Relaxed surfaces of Pd2AuH2 (I4/mmm)

Miller indices refer to the conventional cell with roughly a = 3.1 Å, c = 11.5 Å. A slab's termination, or an adsorbate's site, needn't be the most stable one. Unless it was free, the lattice is the bulk crystal's, which may come from another functional.

A (103) slab (3 Au, 6 H and 6 Pd atoms), relaxed in RPBE:
15
Lattice="3.1346 0 0 -1.5673 7.4547 0 0 0 20.3611" pbc="T T F"
H 0 1.119 7.291
H 1.564 2.294 7.271
Pd 1.566 0.389 7.724
Pd -0.002 2.918 7.819
Au 1.566 5.362 7.797
H 1.566 0.313 9.569
Pd 0 5.959 10.1
Au 1.567 3.501 10.181
Pd 0 1.042 10.262
H 1.568 6.688 10.792
Pd 0.002 4.083 12.542
Au 1.568 1.639 12.564
Pd 1.569 6.612 12.637
H 1.57 4.707 13.09
H 0 5.883 13.07

A (103) slab with C added as an adsorbate (6 Au, 1 C, 12 H and 12 Pd atoms), relaxed in RPBE with the first 18 atoms held:
31
Lattice="6.2691 0 0 -1.5673 7.4547 0 0 0 20.3611" pbc="T T F"
H 0 1.119 6.041
H 3.134 1.119 6.041
H 1.564 2.294 6.021
H 4.699 2.294 6.021
Pd 1.566 0.389 6.474
Pd 4.701 0.389 6.474
Au 1.566 5.362 6.547
Au 4.701 5.362 6.547
Pd -0.002 2.918 6.569
Pd 3.133 2.918 6.569
H 1.566 0.313 8.319
H 4.701 0.313 8.319
Pd 0 5.959 8.85
Pd 3.135 5.959 8.85
Au 1.567 3.501 8.931
Au 4.702 3.501 8.931
Pd 0 1.042 9.012
Pd 3.134 1.042 9.012
H 4.707 6.691 9.523
H 1.561 6.689 9.597
C 4.714 3.362 11.006
Pd 3.027 4.216 11.23
Au 1.619 1.723 11.368
Pd 0.131 4.185 11.423
Pd 4.784 6.543 11.46
Pd 1.557 6.633 11.48
Au 4.775 1.453 11.626
H 1.514 0.037 12.046
H 1.663 4.954 12.219
H 3.168 7.174 12.243
H -0.681 5.373 12.406

A (103) slab with C added as an adsorbate (6 Au, 1 C, 12 H and 12 Pd atoms), relaxed in RPBE with the first 18 atoms held:
31
Lattice="6.2691 0 0 -1.5673 7.4547 0 0 0 20.3611" pbc="T T F"
H 0 1.119 6.041
H 3.134 1.119 6.041
H 1.564 2.294 6.021
H 4.699 2.294 6.021
Pd 1.566 0.389 6.474
Pd 4.701 0.389 6.474
Au 1.566 5.362 6.547
Au 4.701 5.362 6.547
Pd -0.002 2.918 6.569
Pd 3.133 2.918 6.569
H 1.566 0.313 8.319
H 4.701 0.313 8.319
Pd 0 5.959 8.85
Pd 3.135 5.959 8.85
Au 1.567 3.501 8.931
Au 4.702 3.501 8.931
Pd 0 1.042 9.012
Pd 3.134 1.042 9.012
H 1.583 6.686 9.482
H 4.691 6.702 9.499
Pd 0.009 4.036 11.225
Pd 3.126 4.239 11.331
Au 4.609 1.698 11.353
Au 1.683 1.753 11.441
Pd 1.518 6.648 11.471
Pd 4.759 6.616 11.469
H 4.782 4.727 11.859
H 1.496 4.756 11.858
H -0.132 2.471 12.035
H 3.132 5.918 12.075
C -0.005 7.369 12.333

A (103) slab with C added as an adsorbate (6 Au, 1 C, 12 H and 12 Pd atoms), relaxed in RPBE with the first 18 atoms held:
31
Lattice="6.2691 0 0 -1.5673 7.4547 0 0 0 20.3611" pbc="T T F"
H 0 1.119 6.041
H 3.134 1.119 6.041
H 1.564 2.294 6.021
H 4.699 2.294 6.021
Pd 1.566 0.389 6.474
Pd 4.701 0.389 6.474
Au 1.566 5.362 6.547
Au 4.701 5.362 6.547
Pd -0.002 2.918 6.569
Pd 3.133 2.918 6.569
H 1.566 0.313 8.319
H 4.701 0.313 8.319
Pd 0 5.959 8.85
Pd 3.135 5.959 8.85
Au 1.567 3.501 8.931
Au 4.702 3.501 8.931
Pd 0 1.042 9.012
Pd 3.134 1.042 9.012
H 1.563 6.712 9.455
H 4.708 6.686 9.575
Pd -0.034 4.139 11.221
Au 1.585 1.685 11.311
Au 4.696 1.701 11.312
Pd 3.117 4.182 11.327
Pd 1.647 6.61 11.42
Pd 4.75 6.674 11.354
H 4.692 4.804 11.819
H 0.067 5.931 11.791
C 2.342 5.312 12.836
H 1.629 4.724 13.429
H 3.057 5.831 13.491

A (103) slab (6 Au, 12 H and 12 Pd atoms), relaxed in RPBE with the first 18 atoms held:
30
Lattice="6.2691 0 0 -1.5673 7.4547 0 0 0 20.3611" pbc="T T F"
H 0 1.119 6.041
H 3.134 1.119 6.041
H 1.564 2.294 6.021
H 4.699 2.294 6.021
Pd 1.566 0.389 6.474
Pd 4.701 0.389 6.474
Au 1.566 5.362 6.547
Au 4.701 5.362 6.547
Pd -0.002 2.918 6.569
Pd 3.133 2.918 6.569
H 1.566 0.313 8.319
H 4.701 0.313 8.319
Pd 0 5.959 8.85
Pd 3.135 5.959 8.85
Au 1.567 3.501 8.931
Au 4.702 3.501 8.931
Pd 0 1.042 9.012
Pd 3.134 1.042 9.012
H 1.575 6.687 9.545
H 4.709 6.681 9.548
Pd 0.005 4.148 11.229
Pd 3.14 4.149 11.226
Au 1.57 1.75 11.325
Au 4.704 1.748 11.325
Pd 1.568 6.663 11.381
Pd 4.703 6.664 11.377
H 1.579 4.866 11.831
H 4.71 4.862 11.838
H 0.003 7.443 11.932
H 3.14 7.439 11.929

A (103) slab with O added as an adsorbate (6 Au, 12 H, 1 O and 12 Pd atoms), relaxed in RPBE with the first 18 atoms held:
31
Lattice="6.2691 0 0 -1.5673 7.4547 0 0 0 20.3611" pbc="T T F"
H 0 1.119 6.041
H 3.134 1.119 6.041
H 1.564 2.294 6.021
H 4.699 2.294 6.021
Pd 1.566 0.389 6.474
Pd 4.701 0.389 6.474
Au 1.566 5.362 6.547
Au 4.701 5.362 6.547
Pd -0.002 2.918 6.569
Pd 3.133 2.918 6.569
H 1.566 0.313 8.319
H 4.701 0.313 8.319
Pd 0 5.959 8.85
Pd 3.135 5.959 8.85
Au 1.567 3.501 8.931
Au 4.702 3.501 8.931
Pd 0 1.042 9.012
Pd 3.134 1.042 9.012
H 1.524 6.712 9.568
H 4.761 6.732 9.552
H 3.167 5.921 10.811
Au 4.674 1.579 11.345
Au 1.568 1.822 11.337
Pd -0.052 4.087 11.302
Pd 3.204 4.09 11.318
Pd 1.595 6.567 11.388
Pd 4.707 6.653 11.391
H 1.561 4.776 11.827
H 4.748 4.974 11.915
H 4.766 3.22 12.04
O 0.039 7.445 12.427

A (103) slab with O added as an adsorbate (6 Au, 12 H, 1 O and 12 Pd atoms), relaxed in RPBE with the first 18 atoms held:
31
Lattice="6.2691 0 0 -1.5673 7.4547 0 0 0 20.3611" pbc="T T F"
H 0 1.119 6.041
H 3.134 1.119 6.041
H 1.564 2.294 6.021
H 4.699 2.294 6.021
Pd 1.566 0.389 6.474
Pd 4.701 0.389 6.474
Au 1.566 5.362 6.547
Au 4.701 5.362 6.547
Pd -0.002 2.918 6.569
Pd 3.133 2.918 6.569
H 1.566 0.313 8.319
H 4.701 0.313 8.319
Pd 0 5.959 8.85
Pd 3.135 5.959 8.85
Au 1.567 3.501 8.931
Au 4.702 3.501 8.931
Pd 0 1.042 9.012
Pd 3.134 1.042 9.012
H 1.626 6.734 9.551
H 4.643 6.742 9.552
H -0.029 5.713 10.767
Pd 3.155 4.138 11.306
Au 1.737 1.581 11.378
Au 4.543 1.574 11.396
Pd -0.009 4.058 11.354
Pd 1.566 6.567 11.374
Pd 4.695 6.619 11.377
H 1.544 4.816 11.887
H 4.743 4.818 11.907
H 3.138 5.908 11.866
O 0.018 2.202 12.419

A (103) slab with O added as an adsorbate (6 Au, 12 H, 1 O and 12 Pd atoms), relaxed in RPBE with the first 18 atoms held:
31
Lattice="6.2691 0 0 -1.5673 7.4547 0 0 0 20.3611" pbc="T T F"
H 0 1.119 6.041
H 3.134 1.119 6.041
H 1.564 2.294 6.021
H 4.699 2.294 6.021
Pd 1.566 0.389 6.474
Pd 4.701 0.389 6.474
Au 1.566 5.362 6.547
Au 4.701 5.362 6.547
Pd -0.002 2.918 6.569
Pd 3.133 2.918 6.569
H 1.566 0.313 8.319
H 4.701 0.313 8.319
Pd 0 5.959 8.85
Pd 3.135 5.959 8.85
Au 1.567 3.501 8.931
Au 4.702 3.501 8.931
Pd 0 1.042 9.012
Pd 3.134 1.042 9.012
H 1.506 6.706 9.606
H 4.784 6.726 9.609
H 3.145 5.965 10.831
Pd -0.03 4.129 11.221
Au 4.695 1.691 11.29
Au 1.565 1.864 11.329
Pd 3.166 4.111 11.259
Pd 1.608 6.6 11.398
Pd 4.667 6.62 11.404
H 1.541 4.812 11.822
H 4.721 4.832 11.877
O 1.571 0.032 12.728
H 1.538 0.118 13.695

A (103) slab with CO added as an adsorbate (6 Au, 1 C, 12 H, 1 O and 12 Pd atoms), relaxed in RPBE with the first 18 atoms held:
32
Lattice="6.2691 0 0 -1.5673 7.4547 0 0 0 20.3611" pbc="T T F"
H 0 1.119 6.041
H 3.134 1.119 6.041
H 1.564 2.294 6.021
H 4.699 2.294 6.021
Pd 1.566 0.389 6.474
Pd 4.701 0.389 6.474
Au 1.566 5.362 6.547
Au 4.701 5.362 6.547
Pd -0.002 2.918 6.569
Pd 3.133 2.918 6.569
H 1.566 0.313 8.319
H 4.701 0.313 8.319
Pd 0 5.959 8.85
Pd 3.135 5.959 8.85
Au 1.567 3.501 8.931
Au 4.702 3.501 8.931
Pd 0 1.042 9.012
Pd 3.134 1.042 9.012
H 1.529 6.71 9.539
H 4.769 6.707 9.625
H 3.131 5.742 10.867
Au 1.605 1.601 11.337
Pd 0 3.986 11.29
Pd 3.133 3.983 11.257
Au 4.637 1.591 11.389
Pd 1.53 6.498 11.356
Pd 4.662 6.692 11.488
H -0.093 5.709 11.724
H 1.583 4.609 11.892
H 4.702 3.425 12.005
C 4.426 6.915 13.415
O 4.325 7.003 14.557

A (103) slab with CO added as an adsorbate (6 Au, 1 C, 12 H, 1 O and 12 Pd atoms), relaxed in RPBE with the first 18 atoms held:
32
Lattice="6.2691 0 0 -1.5673 7.4547 0 0 0 20.3611" pbc="T T F"
H 0 1.119 6.041
H 3.134 1.119 6.041
H 1.564 2.294 6.021
H 4.699 2.294 6.021
Pd 1.566 0.389 6.474
Pd 4.701 0.389 6.474
Au 1.566 5.362 6.547
Au 4.701 5.362 6.547
Pd -0.002 2.918 6.569
Pd 3.133 2.918 6.569
H 1.566 0.313 8.319
H 4.701 0.313 8.319
Pd 0 5.959 8.85
Pd 3.135 5.959 8.85
Au 1.567 3.501 8.931
Au 4.702 3.501 8.931
Pd 0 1.042 9.012
Pd 3.134 1.042 9.012
H 4.723 6.704 9.503
H 1.555 6.681 9.552
Au 1.585 1.829 11.328
Pd 3.143 4.163 11.256
Au 4.708 1.597 11.358
Pd 1.608 6.647 11.387
Pd -0.088 4.16 11.49
Pd 4.85 6.659 11.522
H 3.22 5.968 11.741
H 1.565 4.762 11.818
H 1.655 0.175 11.975
H 4.627 3.267 11.991
C -0.741 5.406 12.988
O -0.731 5.377 14.156

A (103) slab (6 Au, 12 H and 12 Pd atoms), relaxed in RPBE with the first 18 atoms held:
30
Lattice="6.2691 0 0 -1.5673 7.4547 0 0 0 20.3611" pbc="T T F"
H 0 1.119 6.041
H 3.134 1.119 6.041
H 1.564 2.294 6.021
H 4.699 2.294 6.021
Pd 1.566 0.389 6.474
Pd 4.701 0.389 6.474
Au 1.566 5.362 6.547
Au 4.701 5.362 6.547
Pd -0.002 2.918 6.569
Pd 3.133 2.918 6.569
H 1.566 0.313 8.319
H 4.701 0.313 8.319
Pd 0 5.959 8.85
Pd 3.135 5.959 8.85
Au 1.567 3.501 8.931
Au 4.702 3.501 8.931
Pd 0 1.042 9.012
Pd 3.134 1.042 9.012
H 4.706 6.667 9.545
H 1.576 6.682 9.568
Au 1.587 1.608 11.314
Pd -0.029 4.028 11.305
Pd 3.165 4.052 11.309
Pd 4.695 6.645 11.346
Au 4.676 1.569 11.37
Pd 1.568 6.517 11.39
H 1.564 4.666 11.809
H -0.123 5.751 11.843
H 3.233 5.794 11.891
H 4.697 3.44 12.011

A (103) slab with CH3 added as an adsorbate (6 Au, 1 C, 15 H and 12 Pd atoms), relaxed in RPBE with the first 18 atoms held:
34
Lattice="6.2691 0 0 -1.5673 7.4547 0 0 0 20.3611" pbc="T T F"
H 0 1.119 6.041
H 3.134 1.119 6.041
H 1.564 2.294 6.021
H 4.699 2.294 6.021
Pd 1.566 0.389 6.474
Pd 4.701 0.389 6.474
Au 1.566 5.362 6.547
Au 4.701 5.362 6.547
Pd -0.002 2.918 6.569
Pd 3.133 2.918 6.569
H 1.566 0.313 8.319
H 4.701 0.313 8.319
Pd 0 5.959 8.85
Pd 3.135 5.959 8.85
Au 1.567 3.501 8.931
Au 4.702 3.501 8.931
Pd 0 1.042 9.012
Pd 3.134 1.042 9.012
H 1.564 6.706 9.532
H 4.721 6.707 9.555
Pd 3.141 4.066 11.205
Au 4.718 1.724 11.301
Pd -0.012 4.165 11.276
Pd 1.595 6.635 11.38
Pd 4.653 6.615 11.394
Au 1.544 1.691 11.479
H -0.005 5.919 11.725
H 1.675 4.858 11.806
H 4.607 4.778 11.882
H 3.136 7.409 11.969
C 1.6 1.658 13.6
H 1.837 0.634 13.908
H 2.376 2.357 13.925
H 0.612 1.961 13.96

A (103) slab with CH3 added as an adsorbate (6 Au, 1 C, 15 H and 12 Pd atoms), relaxed in RPBE with the first 18 atoms held:
34
Lattice="6.2691 0 0 -1.5673 7.4547 0 0 0 20.3611" pbc="T T F"
H 0 1.119 6.041
H 3.134 1.119 6.041
H 1.564 2.294 6.021
H 4.699 2.294 6.021
Pd 1.566 0.389 6.474
Pd 4.701 0.389 6.474
Au 1.566 5.362 6.547
Au 4.701 5.362 6.547
Pd -0.002 2.918 6.569
Pd 3.133 2.918 6.569
H 1.566 0.313 8.319
H 4.701 0.313 8.319
Pd 0 5.959 8.85
Pd 3.135 5.959 8.85
Au 1.567 3.501 8.931
Au 4.702 3.501 8.931
Pd 0 1.042 9.012
Pd 3.134 1.042 9.012
H 1.571 6.672 9.579
H 4.712 6.675 9.579
Pd -0.005 4.066 11.209
Au 1.59 1.678 11.315
Au 4.67 1.683 11.32
Pd 3.132 4.19 11.304
Pd 1.528 6.652 11.365
Pd 4.731 6.666 11.365
H 1.453 4.865 11.814
H 4.806 4.876 11.812
H 3.132 6.005 11.781
H 1.406 0.201 15.403
H -0.018 5.874 15.524
C 0.035 6.817 16.082
H 1.035 6.926 16.519
H -0.715 6.811 16.881

A (103) slab (6 Au, 12 H and 12 Pd atoms), relaxed in RPBE with the first 18 atoms held:
30
Lattice="6.2691 0 0 -1.5673 7.4547 0 0 0 20.3611" pbc="T T F"
H 0 1.119 6.041
H 3.134 1.119 6.041
H 1.564 2.294 6.021
H 4.699 2.294 6.021
Pd 1.566 0.389 6.474
Pd 4.701 0.389 6.474
Au 1.566 5.362 6.547
Au 4.701 5.362 6.547
Pd -0.002 2.918 6.569
Pd 3.133 2.918 6.569
H 1.566 0.313 8.319
H 4.701 0.313 8.319
Pd 0 5.959 8.85
Pd 3.135 5.959 8.85
Au 1.567 3.501 8.931
Au 4.702 3.501 8.931
Pd 0 1.042 9.012
Pd 3.134 1.042 9.012
H 1.572 6.7 9.541
H 4.713 6.7 9.553
Pd 3.137 4.048 11.22
Au 1.542 1.668 11.31
Au 4.72 1.715 11.345
Pd -0.003 4.153 11.296
Pd 1.592 6.634 11.391
Pd 4.663 6.617 11.396
H -0.003 5.921 11.746
H 1.679 4.842 11.834
H 4.608 4.779 11.862
H 3.14 7.404 11.986

A (103) slab with H added as an adsorbate (6 Au, 13 H and 12 Pd atoms), relaxed in RPBE with the first 18 atoms held:
31
Lattice="6.2691 0 0 -1.5673 7.4547 0 0 0 20.3611" pbc="T T F"
H 0 1.119 6.041
H 3.134 1.119 6.041
H 1.564 2.294 6.021
H 4.699 2.294 6.021
Pd 1.566 0.389 6.474
Pd 4.701 0.389 6.474
Au 1.566 5.362 6.547
Au 4.701 5.362 6.547
Pd -0.002 2.918 6.569
Pd 3.133 2.918 6.569
H 1.566 0.313 8.319
H 4.701 0.313 8.319
Pd 0 5.959 8.85
Pd 3.135 5.959 8.85
Au 1.567 3.501 8.931
Au 4.702 3.501 8.931
Pd 0 1.042 9.012
Pd 3.134 1.042 9.012
H 1.527 6.709 9.544
H 4.758 6.736 9.54
H 3.15 5.835 10.944
Pd 0.013 3.982 11.292
Pd 3.124 4.046 11.282
Au 1.633 1.601 11.425
Au 4.629 1.585 11.355
Pd 1.527 6.54 11.378
Pd 4.766 6.514 11.368
H 1.524 4.739 11.938
H 4.749 4.75 11.923
H -0.04 2.34 12.004
H 0.02 7.233 12.08

A (103) slab with H added as an adsorbate (6 Au, 13 H and 12 Pd atoms), relaxed in RPBE with the first 18 atoms held:
31
Lattice="6.2691 0 0 -1.5673 7.4547 0 0 0 20.3611" pbc="T T F"
H 0 1.119 6.041
H 3.134 1.119 6.041
H 1.564 2.294 6.021
H 4.699 2.294 6.021
Pd 1.566 0.389 6.474
Pd 4.701 0.389 6.474
Au 1.566 5.362 6.547
Au 4.701 5.362 6.547
Pd -0.002 2.918 6.569
Pd 3.133 2.918 6.569
H 1.566 0.313 8.319
H 4.701 0.313 8.319
Pd 0 5.959 8.85
Pd 3.135 5.959 8.85
Au 1.567 3.501 8.931
Au 4.702 3.501 8.931
Pd 0 1.042 9.012
Pd 3.134 1.042 9.012
H 1.565 6.677 9.515
H 4.711 6.698 9.557
Au 4.699 1.64 11.299
Pd 0.034 4.06 11.315
Pd 3.14 4.085 11.286
Pd 1.516 6.621 11.414
Pd 4.678 6.576 11.404
Au 1.566 1.637 11.456
H 4.746 4.749 11.826
H 3.058 5.832 11.805
H 1.577 3.387 11.991
H -0.029 7.373 12.019
H 0.706 5.337 12.22

A (103) slab with H added as an adsorbate (6 Au, 13 H and 12 Pd atoms), relaxed in RPBE with the first 18 atoms held:
31
Lattice="6.2691 0 0 -1.5673 7.4547 0 0 0 20.3611" pbc="T T F"
H 0 1.119 6.041
H 3.134 1.119 6.041
H 1.564 2.294 6.021
H 4.699 2.294 6.021
Pd 1.566 0.389 6.474
Pd 4.701 0.389 6.474
Au 1.566 5.362 6.547
Au 4.701 5.362 6.547
Pd -0.002 2.918 6.569
Pd 3.133 2.918 6.569
H 1.566 0.313 8.319
H 4.701 0.313 8.319
Pd 0 5.959 8.85
Pd 3.135 5.959 8.85
Au 1.567 3.501 8.931
Au 4.702 3.501 8.931
Pd 0 1.042 9.012
Pd 3.134 1.042 9.012
H 1.569 6.669 9.513
H 4.703 6.689 9.529
Pd 3.089 4.05 11.283
Pd 0.051 4.093 11.283
Au 4.726 1.71 11.354
Pd 4.676 6.54 11.355
Pd 1.609 6.66 11.35
Au 1.534 1.547 11.495
H 4.692 4.767 11.843
H 1.61 4.996 11.873
H 1.557 3.253 11.988
H -0.017 7.212 12.015
H 3.172 7.4 11.973

A (103) slab with H added as an adsorbate (6 Au, 13 H and 12 Pd atoms), relaxed in RPBE with the first 18 atoms held:
31
Lattice="6.2691 0 0 -1.5673 7.4547 0 0 0 20.3611" pbc="T T F"
H 0 1.119 6.041
H 3.134 1.119 6.041
H 1.564 2.294 6.021
H 4.699 2.294 6.021
Pd 1.566 0.389 6.474
Pd 4.701 0.389 6.474
Au 1.566 5.362 6.547
Au 4.701 5.362 6.547
Pd -0.002 2.918 6.569
Pd 3.133 2.918 6.569
H 1.566 0.313 8.319
H 4.701 0.313 8.319
Pd 0 5.959 8.85
Pd 3.135 5.959 8.85
Au 1.567 3.501 8.931
Au 4.702 3.501 8.931
Pd 0 1.042 9.012
Pd 3.134 1.042 9.012
H 1.573 6.669 9.448
H 4.713 6.685 9.601
Au 4.729 1.637 11.331
Pd 0.033 4.081 11.286
Pd 3.102 4.077 11.295
Au 1.543 1.598 11.408
Pd 4.704 6.545 11.417
Pd 1.556 6.718 11.419
H 4.699 4.696 11.786
H 0.114 5.839 11.901
H 3.001 5.797 11.892
H 1.557 3.407 12.001
H 1.532 7.074 12.941
